Relaxed structures: R3m MoS2(0001) on F-43m InAs(111)A

7 cells of MoS2(0001) on 4 of InAs(111)A, with [1-540] along [10-1]; the film is strained by +2.4% and +2.4% in the plane and −1.0% along its normal. The learned potential PET-MAD placed the film on the substrate, for up to three pairs of terminations. DFT then relaxed up to 6 Å on each side of the interface, with the rest of the substrate held and the rest of the film rigid, and the same atoms of each slab alone.

The strained slab of R3m MoS2(0001) alone (28 Mo and 56 S atoms), relaxed in r2SCAN+rVV10:
84
Lattice="8.6093 0 0 -4.3047 7.4559 0 0 0 34.56" pbc="T T F"
S 6.973 0.347 6.574
S 1.438 1.412 6.574
S 4.513 2.477 6.574
S -1.022 3.542 6.574
S 2.053 4.607 6.574
S 5.128 5.672 6.574
S -0.407 6.737 6.574
Mo 5.128 0.701 8.104
Mo -0.406 1.766 8.104
Mo 2.669 2.832 8.104
Mo 5.743 3.897 8.104
Mo 0.209 4.962 8.104
Mo 3.284 6.027 8.104
Mo -2.251 7.092 8.104
S 6.973 0.347 9.634
S 1.438 1.412 9.634
S 4.513 2.477 9.634
S -1.022 3.542 9.634
S 2.053 4.607 9.634
S 5.128 5.672 9.634
S -0.407 6.737 9.634
S 3.283 1.057 12.677
S 6.357 2.123 12.677
S 0.823 3.188 12.677
S 3.898 4.253 12.677
S -1.637 5.318 12.677
S 1.438 6.383 12.677
S -4.097 7.448 12.677
Mo 6.973 0.348 14.212
Mo 1.439 1.413 14.212
Mo 4.513 2.478 14.212
Mo -1.021 3.543 14.212
Mo 2.054 4.609 14.212
Mo 5.128 5.674 14.212
Mo -0.406 6.739 14.212
S 3.284 1.057 15.747
S 6.359 2.123 15.747
S 0.825 3.188 15.747
S 3.899 4.253 15.747
S -1.635 5.318 15.747
S 1.439 6.383 15.747
S -4.095 7.448 15.747
S 5.127 0.702 18.82
S -0.407 1.768 18.82
S 2.668 2.833 18.82
S 5.742 3.898 18.82
S 0.208 4.963 18.82
S 3.283 6.028 18.82
S -2.252 7.093 18.82
Mo 3.284 1.058 20.355
Mo 6.358 2.123 20.355
Mo 0.824 3.188 20.355
Mo 3.899 4.253 20.355
Mo -1.636 5.319 20.355
Mo 1.439 6.384 20.355
Mo -4.096 7.449 20.355
S 5.129 0.702 21.89
S -0.405 1.768 21.89
S 2.669 2.833 21.89
S 5.744 3.898 21.89
S 0.21 4.963 21.89
S 3.284 6.028 21.89
S -2.25 7.093 21.89
S 6.967 0.348 24.913
S 1.433 1.413 24.913
S 4.507 2.478 24.913
S -1.027 3.543 24.913
S 2.048 4.608 24.913
S 5.122 5.673 24.913
S -0.412 6.738 24.913
Mo 5.124 0.702 26.447
Mo -0.41 1.767 26.447
Mo 2.664 2.832 26.447
Mo 5.739 3.897 26.447
Mo 0.205 4.962 26.447
Mo 3.28 6.027 26.447
Mo -2.255 7.093 26.447
S 6.969 0.347 27.982
S 1.435 1.412 27.982
S 4.51 2.477 27.982
S -1.025 3.542 27.982
S 2.05 4.607 27.982
S 5.124 5.673 27.982
S -0.41 6.738 27.982

The interface (28 As, 28 In, 28 Mo and 56 S atoms), relaxed in r2SCAN+rVV10:
140
Lattice="8.6093 0 0 -4.3047 7.4559 0 0 0 60.48" pbc="T T F"
As 4.307 2.415 6.667
As -2.089 6.244 6.665
As 2.097 6.245 6.666
In 2.574 3.971 7.843
In 6.053 3.959 7.834
In 4.309 6.977 7.834
In 0.003 7.455 7.831
As 0 0.017 10.426
As -2.137 3.715 10.43
As 2.136 3.714 10.432
As 0 7.451 10.461
In 2.167 1.229 11.314
In 6.443 1.23 11.315
In -0.002 4.984 11.315
In 4.304 4.97 11.325
As 2.152 1.243 13.95
As 6.457 1.243 13.95
As 0 4.971 13.95
As 4.305 4.971 13.95
In 0 2.485 14.829
In 4.305 2.485 14.829
In -2.152 6.213 14.829
In 2.152 6.213 14.829
As 0 2.485 17.465
As 4.305 2.485 17.465
As -2.152 6.213 17.465
As 2.152 6.213 17.465
In 0 0 18.344
In 4.305 0 18.344
In -2.152 3.728 18.344
In 2.152 3.728 18.344
As 0 0 20.98
As 4.305 0 20.98
As -2.152 3.728 20.98
As 2.152 3.728 20.98
In 2.152 1.243 21.858
In 6.457 1.243 21.858
In 0 4.971 21.858
In 4.305 4.971 21.858
As 2.152 1.243 24.494
As 6.457 1.243 24.494
As 0 4.971 24.494
As 4.305 4.971 24.494
In -0.012 2.492 25.308
In 4.315 2.49 25.312
In -2.151 6.203 25.319
In 2.148 6.216 25.53
As 0.074 2.455 27.943
As 4.267 2.502 27.952
As -2.205 6.255 27.962
In -2.119 3.721 28.367
As 2.161 6.218 28.361
In 4.224 0.038 28.988
In 2.149 3.675 29.119
In 0.034 0.071 29.153
As 2.175 1.255 30.417
S 5.234 2.354 32.446
S -0.313 3.416 32.446
S -2.758 5.537 32.447
S 7.678 0.229 32.45
S 2.785 4.48 32.456
S 0.305 6.591 32.454
S 2.162 1.278 32.633
Mo 5.832 0.569 33.971
Mo 0.244 1.655 34.002
Mo 3.432 2.751 34.007
Mo -2.154 3.768 33.975
Mo 0.933 4.826 33.972
Mo 4.002 5.912 33.969
Mo -1.517 6.9 34.01
S 7.667 0.209 35.509
S 2.155 1.284 35.495
S 5.255 2.342 35.515
S -0.314 3.434 35.512
S 2.777 4.503 35.51
S -2.781 5.524 35.514
S 0.331 6.591 35.513
S 5.844 0.57 38.556
S 0.309 1.635 38.556
S 3.384 2.7 38.556
S -2.151 3.765 38.556
S 0.924 4.83 38.556
S 3.999 5.896 38.556
S -1.535 6.961 38.556
Mo 4 0.926 40.091
Mo 7.075 1.991 40.091
Mo 1.54 3.056 40.091
Mo 4.615 4.121 40.091
Mo -0.92 5.186 40.091
Mo 2.155 6.251 40.091
Mo -3.379 7.316 40.091
S 5.846 0.57 41.626
S 0.311 1.635 41.626
S 3.386 2.7 41.626
S -2.149 3.765 41.626
S 0.926 4.83 41.626
S 4.001 5.895 41.626
S -1.534 6.961 41.626
S 7.689 0.215 44.699
S 2.154 1.28 44.699
S 5.229 2.345 44.699
S -0.306 3.41 44.699
S 2.769 4.475 44.699
S -2.765 5.54 44.699
S 0.309 6.606 44.699
Mo 5.845 0.571 46.234
Mo 0.31 1.636 46.234
Mo 3.385 2.701 46.234
Mo -2.15 3.766 46.234
Mo 0.925 4.831 46.234
Mo 4 5.896 46.234
Mo -1.535 6.961 46.234
S 7.691 0.215 47.769
S 2.156 1.28 47.769
S 5.231 2.345 47.769
S -0.304 3.41 47.769
S 2.771 4.475 47.769
S -2.764 5.54 47.769
S 0.311 6.606 47.769
S 3.994 0.925 50.792
S 7.069 1.99 50.792
S 1.534 3.055 50.792
S 4.609 4.12 50.792
S -0.926 5.186 50.792
S 2.149 6.251 50.792
S -3.386 7.316 50.792
Mo 7.686 0.214 52.326
Mo 2.151 1.279 52.326
Mo 5.226 2.344 52.326
Mo -0.309 3.41 52.326
Mo 2.766 4.475 52.326
Mo -2.768 5.54 52.326
Mo 0.306 6.605 52.326
S 3.996 0.925 53.861
S 7.071 1.99 53.861
S 1.536 3.055 53.861
S 4.611 4.12 53.861
S -0.923 5.185 53.861
S 2.151 6.25 53.861
S -3.383 7.315 53.861
